Relaxed surfaces of Ni2Mo3O8 (P63mc)

Miller indices refer to the conventional cell with roughly a = 5.7 Å, c = 9.7 Å. A slab's termination, or an adsorbate's site, needn't be the most stable one. Unless it was free, the lattice is the bulk crystal's, which may come from another functional.

A (0001) slab (12 Mo, 8 Ni and 32 O atoms, net moment 15.4 μB), relaxed in r2SCAN+U with the first 26 atoms held:
52
Lattice="5.745 0 0 -2.8725 4.9753 0 0 0 33.8387" pbc="T T F"
Ni 0 3.317 12.259
O 0 0 12.839
O 2.872 0.113 13.096
O 1.534 2.431 13.096
O 4.211 2.431 13.096
Mo 1.254 0.724 14.253
Mo 4.491 0.724 14.253
Mo 2.872 3.527 14.253
O 2.872 1.658 15.267
O 0 1.682 15.404
O -1.416 4.134 15.404
O 1.416 4.134 15.404
Ni 0 3.317 16.611
Ni 2.872 1.658 17.228
O 0 0 17.808
O -1.338 2.544 18.065
O 1.338 2.544 18.065
O 0 4.862 18.065
Mo 0 1.448 19.222
Mo -1.618 4.251 19.222
Mo 1.618 4.251 19.222
O 0 3.317 20.236
O 1.457 0.841 20.372
O 4.288 0.841 20.372
O 2.872 3.293 20.372
Ni 2.872 1.658 21.58
Ni 2.872 1.658 7.541
O 0 0 7.851
O -1.371 2.525 8.225
O 1.371 2.525 8.225
O 0 4.9 8.225
Mo 0 1.464 9.273
Mo -1.605 4.243 9.273
Mo 1.605 4.243 9.273
O 0 3.317 10.308
O 1.436 0.829 10.452
O 4.309 0.829 10.452
O 2.872 3.318 10.452
Ni 2.872 1.658 11.61
Ni 0 3.317 22.166
O 0 0 22.783
O 2.872 0.083 23.06
O 1.508 2.446 23.06
O 4.237 2.446 23.06
Mo 1.268 0.732 24.193
Mo 4.477 0.732 24.193
Mo 2.872 3.511 24.193
O 2.872 1.658 25.146
O 0 1.615 25.424
O -1.474 4.168 25.424
O 1.474 4.168 25.424
Ni 0 3.317 26.143

A (11-20) slab (24 Mo, 16 Ni and 64 O atoms, net moment 32 μB), relaxed in r2SCAN+U:
104
Lattice="9.9375 0 0 0 9.9506 0 0 0 26.1109" pbc="T T F"
O 3.257 0.899 7.062
O 8.226 9.051 7.062
O 0.29 2.04 7.483
O 5.259 7.911 7.483
Mo 9.091 0.406 8.012
Mo 4.122 9.544 8.012
Mo 1.969 1.762 8.442
Mo 6.938 8.189 8.442
O 5.887 0.091 8.653
O 2.984 3.384 8.731
O 7.952 6.567 8.731
O 0.918 9.859 8.653
O 7.993 1.848 8.782
Ni 4.848 3.463 8.829
O 0.635 4.805 8.837
O 5.604 5.145 8.837
Ni 9.816 6.487 8.829
O 3.025 8.103 8.782
Ni 9.279 3.321 8.875
Ni 4.31 6.63 8.875
O 3.183 0.689 9.741
O 8.152 9.262 9.741
Mo 6.855 0.949 10.088
O 0.765 2.501 10.07
O 5.734 7.449 10.07
Mo 1.886 9.001 10.088
O 7.984 4.156 10.185
O 3.015 5.794 10.185
O 5.585 2.565 10.336
Mo 1.844 4.252 10.3
Mo 6.813 5.699 10.3
O 0.617 7.386 10.336
Ni 4.18 1.628 11.545
Ni 9.149 8.323 11.545
O 5.699 0.18 11.591
Ni 9.882 1.604 11.588
O 2.982 3.21 11.565
O 0.448 4.895 11.642
O 5.416 5.056 11.642
O 7.951 6.74 11.565
Ni 4.913 8.347 11.588
O 0.73 9.77 11.591
O 7.895 1.767 11.669
Mo 6.824 3.609 11.667
Mo 1.855 6.342 11.667
O 2.926 8.184 11.669
Mo 1.878 4.151 12.841
Mo 6.846 5.8 12.841
O 2.989 0.748 12.96
O 5.647 2.475 12.957
O 0.678 7.475 12.957
O 7.958 9.203 12.96
O 0.678 2.5 13.154
O 7.958 4.227 13.151
O 2.989 5.723 13.151
O 5.647 7.45 13.154
Mo 6.846 0.825 13.269
Mo 1.878 9.126 13.269
Mo 1.855 1.367 14.444
O 2.926 3.208 14.442
O 7.895 6.742 14.442
Mo 6.824 8.584 14.444
O 5.416 0.08 14.469
O 7.951 1.765 14.546
Ni 4.913 3.371 14.523
O 0.73 4.795 14.52
O 5.699 5.156 14.52
Ni 9.882 6.579 14.523
O 2.982 8.186 14.546
O 0.448 9.87 14.469
Ni 9.149 3.348 14.566
Ni 4.18 6.603 14.566
Mo 6.813 0.723 15.811
O 0.617 2.41 15.775
O 5.585 7.54 15.775
Mo 1.844 9.227 15.811
O 3.015 0.819 15.926
O 7.984 9.132 15.926
O 5.734 2.474 16.041
Mo 1.886 4.026 16.023
Mo 6.855 5.924 16.023
O 0.765 7.477 16.041
O 8.152 4.286 16.37
O 3.183 5.664 16.37
Ni 4.31 1.655 17.236
Ni 9.279 8.296 17.236
O 5.604 0.17 17.274
Ni 9.816 1.512 17.282
O 3.025 3.127 17.329
O 7.993 6.823 17.329
Ni 4.848 8.438 17.282
O 0.635 9.781 17.274
O 7.952 1.592 17.38
O 2.984 8.359 17.38
O 0.918 4.884 17.458
O 5.887 5.067 17.458
Mo 6.938 3.213 17.669
Mo 1.969 6.737 17.669
Mo 4.122 4.569 18.099
Mo 9.091 5.382 18.099
O 5.259 2.935 18.628
O 0.29 7.015 18.628
O 8.226 4.076 19.049
O 3.257 5.875 19.049

A (10-13) slab (30 Mo, 20 Ni and 80 O atoms, net moment 38 μB), relaxed in r2SCAN+U with the first 48 atoms held:
130
Lattice="5.745 0 0 2.8725 17.9315 0 0 0 29.5887" pbc="T T F"
O 2.872 8.546 12.528
O 5.745 8.642 12.629
Ni 5.745 10.672 12.728
O 2.872 12.715 12.805
O 2.872 16.822 12.987
O 1.338 3.845 13.05
O 4.407 3.845 13.05
O 5.745 12.764 13.082
O 5.745 16.878 13.114
Mo 2.872 14.704 13.179
Mo 5.745 5.398 13.406
O 1.457 6.541 14.027
O 4.288 6.541 14.027
O 2.872 1.679 14.183
Ni 2.872 9.633 14.16
O 5.745 1.916 14.335
O 4.407 10.834 14.366
O 7.083 10.834 14.366
Mo 4.127 12.896 14.383
Mo 7.363 12.896 14.383
O 4.329 14.837 14.473
O 7.161 14.837 14.473
Ni 2.872 17.908 14.619
Mo 1.618 3.065 14.959
Mo 4.127 3.065 14.959
Ni 5.745 16.186 15.025
O 5.745 4.405 15.285
O 2.872 4.5 15.386
Ni 2.872 6.53 15.485
O 5.745 8.574 15.562
O 5.745 12.68 15.745
O 2.872 8.622 15.839
O 4.407 17.635 15.807
O 7.083 17.635 15.807
Mo 5.745 10.563 15.936
O 2.872 12.736 15.872
Mo 2.872 1.257 16.163
O 1.416 2.4 16.784
O 4.329 2.4 16.784
Ni 5.745 5.491 16.917
O 2.872 15.469 16.94
O 1.534 6.693 17.123
O 4.211 6.693 17.123
Mo 4.491 8.755 17.14
Mo 6.999 8.755 17.14
O 5.745 15.706 17.092
O 4.288 10.695 17.231
O 7.202 10.695 17.231
O 5.736 4.05 7.422
O 2.886 3.138 7.454
Mo 5.711 6.011 8.029
O 5.746 10.68 8.528
Mo 1.465 3.36 8.658
O 1.551 1.227 8.836
Mo 4.299 3.341 8.762
O 1.589 5.385 8.82
O 2.874 10.339 8.753
O 4.227 1.25 8.859
O 4.172 5.328 8.962
Ni 5.735 8.652 9.234
O 2.873 13.001 9.349
Mo 4.32 11.629 9.486
Mo 7.172 11.628 9.484
O 5.746 13.085 9.613
Ni 2.857 6.546 9.691
Ni 5.762 0.93 9.97
O 5.745 16.777 10.005
Ni 2.871 14.833 10.082
Mo 2.864 0.892 10.196
O 2.849 2.996 10.228
O 5.778 3.041 10.158
O 1.481 7.937 10.27
O 4.252 7.929 10.269
O 2.872 16.82 10.323
Mo 2.87 9.506 10.654
O 4.38 10.875 11.206
O 7.11 10.877 11.206
O 5.747 5.808 11.429
Ni 5.746 13.71 11.387
O 1.386 1.027 11.615
O 4.36 1.034 11.604
O 2.869 6.027 11.644
O 4.205 14.922 11.589
O 7.285 14.924 11.59
Mo 4.505 17.002 11.612
Mo 6.986 17.008 11.613
Ni 2.872 4.075 11.842
Ni 5.747 2.457 12.217
Mo 1.247 7.206 12.194
Mo 4.496 7.205 12.193
Ni 5.742 13.752 17.366
Ni 2.864 12.014 17.749
Mo 4.122 16.854 17.7
Mo 7.366 16.856 17.698
O 2.871 0.26 18.069
O 5.747 0.339 18.152
Ni 5.751 2.353 18.229
O 2.873 8.629 18.523
O 5.76 4.402 18.622
O 5.759 8.52 18.608
O 4.212 13.501 18.569
O 7.263 13.518 18.566
Mo 2.857 6.534 18.704
O 2.845 4.511 18.852
Mo 2.853 14.972 18.929
Ni 2.86 1.383 19.582
O 5.721 11.24 19.637
O 4.3 16.195 19.562
O 7.189 16.217 19.571
O 2.853 11.438 19.731
O 1.36 2.439 19.768
O 4.382 2.434 19.767
O 1.423 6.308 19.985
O 4.331 6.256 19.955
Mo 1.31 4.283 20.213
Mo 4.326 4.258 20.184
Ni 2.9 9.498 20.283
Ni 5.732 7.635 20.4
Mo 4.375 12.618 20.475
Mo 7.074 12.558 20.514
Ni 5.745 15.778 20.672
O 2.864 13.962 20.769
O 5.73 13.967 21
O 4.545 9.054 21.067
O 7.024 9.054 21.297
O 2.858 4.035 21.362
Mo 5.864 10.476 21.403
O 5.742 4.648 21.485
O 4.413 11.529 22.077
O 7.222 11.758 22.185

A (10-13) slab (30 Mo, 20 Ni and 80 O atoms, net moment 37.9 μB), relaxed in r2SCAN+U with the first 48 atoms held:
130
Lattice="5.745 0 0 2.8725 17.9315 0 0 0 29.5887" pbc="T T F"
O 2.872 8.546 12.528
O 5.745 8.642 12.629
Ni 5.745 10.672 12.728
O 2.872 12.715 12.805
O 2.872 16.822 12.987
O 1.338 3.845 13.05
O 4.407 3.845 13.05
O 5.745 12.764 13.082
O 5.745 16.878 13.114
Mo 2.872 14.704 13.179
Mo 5.745 5.398 13.406
O 1.457 6.541 14.027
O 4.288 6.541 14.027
O 2.872 1.679 14.183
Ni 2.872 9.633 14.16
O 5.745 1.916 14.335
O 4.407 10.834 14.366
O 7.083 10.834 14.366
Mo 4.127 12.896 14.383
Mo 7.363 12.896 14.383
O 4.329 14.837 14.473
O 7.161 14.837 14.473
Ni 2.872 17.908 14.619
Mo 1.618 3.065 14.959
Mo 4.127 3.065 14.959
Ni 5.745 16.186 15.025
O 5.745 4.405 15.285
O 2.872 4.5 15.386
Ni 2.872 6.53 15.485
O 5.745 8.574 15.562
O 5.745 12.68 15.745
O 2.872 8.622 15.839
O 4.407 17.635 15.807
O 7.083 17.635 15.807
Mo 5.745 10.563 15.936
O 2.872 12.736 15.872
Mo 2.872 1.257 16.163
O 1.416 2.4 16.784
O 4.329 2.4 16.784
Ni 5.745 5.491 16.917
O 2.872 15.469 16.94
O 1.534 6.693 17.123
O 4.211 6.693 17.123
Mo 4.491 8.755 17.14
Mo 6.999 8.755 17.14
O 5.745 15.706 17.092
O 4.288 10.695 17.231
O 7.202 10.695 17.231
O 2.874 3.211 7.27
O 5.747 3.896 7.49
Mo 5.747 5.843 8.073
O 5.748 10.677 8.531
Mo 1.608 3.277 8.705
Mo 4.143 3.28 8.71
O 1.572 1.216 8.845
O 4.171 1.216 8.845
O 2.875 10.349 8.751
O 1.595 5.272 8.974
O 4.151 5.275 8.97
Ni 5.745 8.612 9.224
O 2.875 12.996 9.347
Mo 4.324 11.624 9.487
Mo 7.171 11.623 9.487
O 5.748 13.081 9.61
Ni 2.873 6.524 9.702
Ni 5.745 0.943 9.928
O 5.745 16.753 10.016
O 5.744 2.995 10.061
Ni 2.873 14.825 10.079
Mo 2.872 0.85 10.257
O 2.871 2.954 10.313
O 1.493 7.922 10.266
O 4.252 7.921 10.266
O 2.872 16.819 10.323
Mo 2.873 9.496 10.652
O 4.379 10.872 11.205
O 7.112 10.872 11.206
O 5.745 5.809 11.431
Ni 5.745 13.703 11.385
O 1.38 1.02 11.611
O 4.364 1.02 11.612
O 4.207 14.921 11.587
O 7.283 14.922 11.587
Mo 4.501 16.994 11.614
Mo 6.989 16.994 11.613
O 2.873 6.043 11.662
Ni 2.873 4.113 11.862
Ni 5.745 2.463 12.198
Mo 1.247 7.209 12.196
Mo 4.499 7.209 12.196
Ni 5.742 13.752 17.371
Mo 4.122 16.853 17.704
Mo 7.367 16.854 17.701
Ni 2.864 12.016 17.754
O 2.871 0.262 18.068
O 5.747 0.34 18.15
Ni 5.752 2.352 18.231
O 2.873 8.63 18.522
O 5.761 4.401 18.62
O 5.758 8.52 18.607
O 4.211 13.5 18.57
O 7.262 13.517 18.568
Mo 2.857 6.535 18.707
O 2.845 4.511 18.852
Mo 2.853 14.975 18.93
Ni 2.861 1.379 19.586
O 5.719 11.241 19.635
O 4.299 16.199 19.564
O 7.19 16.221 19.573
O 2.852 11.439 19.732
O 1.361 2.437 19.768
O 4.382 2.433 19.767
O 1.423 6.306 19.984
O 4.333 6.255 19.954
Mo 1.31 4.281 20.212
Mo 4.326 4.257 20.184
Ni 2.904 9.5 20.286
Ni 5.733 7.635 20.401
Mo 4.376 12.62 20.477
Mo 7.071 12.558 20.515
Ni 5.746 15.779 20.676
O 2.864 13.963 20.769
O 5.729 13.966 21.007
O 4.548 9.052 21.067
O 7.024 9.054 21.29
O 2.859 4.034 21.362
Mo 5.866 10.478 21.402
O 5.743 4.646 21.484
O 4.411 11.526 22.075
O 7.223 11.756 22.185

A (10-12) slab (24 Mo, 16 Ni and 64 O atoms, net moment 32 μB), relaxed in r2SCAN+U with the first 40 atoms held:
104
Lattice="5.745 0 0 0 14.063 0 0 0 28.7566" pbc="T T F"
Mo 1.618 5.412 11.921
Mo 4.127 5.412 11.921
O 0 6.79 11.978
O 2.872 6.903 12.058
Ni 0 2.317 12.193
O 1.457 13.34 12.652
O 4.288 13.34 12.652
Ni 2.872 0.708 12.929
Mo 1.254 11.419 12.944
Mo 4.491 11.419 12.944
O 1.534 9.394 13.332
O 4.211 9.394 13.332
O 1.534 2.282 13.412
O 4.211 2.282 13.412
Ni 0 8.175 13.365
Mo 2.872 3.875 13.456
O 1.416 5.118 13.841
O 4.329 5.118 13.841
O 2.872 11.474 14.322
O 0 11.554 14.435
O 0 0.38 14.947
O 2.872 7.412 14.947
Mo 2.872 9.436 14.925
O 2.872 0.642 15.05
O 0 7.514 15.21
Ni 0 5.393 15.273
Mo 1.254 1.892 15.436
Mo 4.491 1.892 15.436
O 2.872 3.269 15.493
O 0 3.383 15.574
Ni 2.872 12.86 15.709
O 1.416 9.819 16.168
O 4.329 9.819 16.168
Ni 0 11.251 16.445
Mo 1.618 7.899 16.46
Mo 4.127 7.899 16.46
O 1.338 5.874 16.847
O 4.407 5.874 16.847
O 1.338 12.825 16.927
O 4.407 12.825 16.927
O 2.872 4.405 7.289
O 2.872 0.603 7.795
O 0 7.51 7.879
Mo 2.872 2.647 7.976
O 2.872 7.806 7.977
O 0 10.415 8.248
O 0 0.324 8.25
Ni 2.872 5.819 8.476
Mo 1.312 8.938 8.533
Mo 4.433 8.938 8.533
O 2.872 10.239 8.516
Ni 0 12.448 8.456
O 1.311 2.831 9.1
O 4.434 2.831 9.1
Mo 1.607 0.883 9.411
Mo 4.138 0.883 9.411
Ni 0 4.212 9.522
O 1.359 5.821 9.844
O 4.386 5.821 9.844
O 1.366 12.847 9.839
O 4.379 12.847 9.839
Mo 0 7.329 9.923
Ni 2.872 11.635 9.862
O 1.439 8.686 10.372
O 4.306 8.686 10.372
O 0 0.909 10.845
O 2.872 0.987 10.908
O 2.872 3.899 11.435
O 0 10.932 11.427
Mo 0 12.958 11.422
O 0 4.178 11.547
O 2.872 11.013 11.708
Ni 2.872 8.927 11.814
Ni 2.872 4.665 16.887
Mo 0 0.346 16.969
O 1.462 1.583 17.35
O 4.283 1.583 17.35
O 0 7.958 17.843
O 2.872 8.017 17.941
O 0 3.894 18.373
O 2.872 10.845 18.419
Mo 0 5.927 18.469
O 0 11.15 18.519
O 2.872 3.999 18.713
Ni 2.872 1.849 18.819
Mo 1.622 12.407 18.965
Mo 4.123 12.407 18.965
O 0 13.803 19.058
O 2.872 13.892 19.171
Ni 0 9.315 19.32
O 1.459 6.233 19.715
O 4.286 6.233 19.715
Mo 1.207 4.228 19.931
Mo 4.538 4.228 19.931
Ni 2.872 7.661 19.886
O 1.477 2.345 20.216
O 4.268 2.345 20.216
Ni 0 1.194 20.286
Mo 2.872 10.58 20.335
O 1.589 9.184 20.403
O 4.156 9.184 20.403
O 1.457 11.902 20.77
O 4.288 11.902 20.77
O 0 4.419 21.396
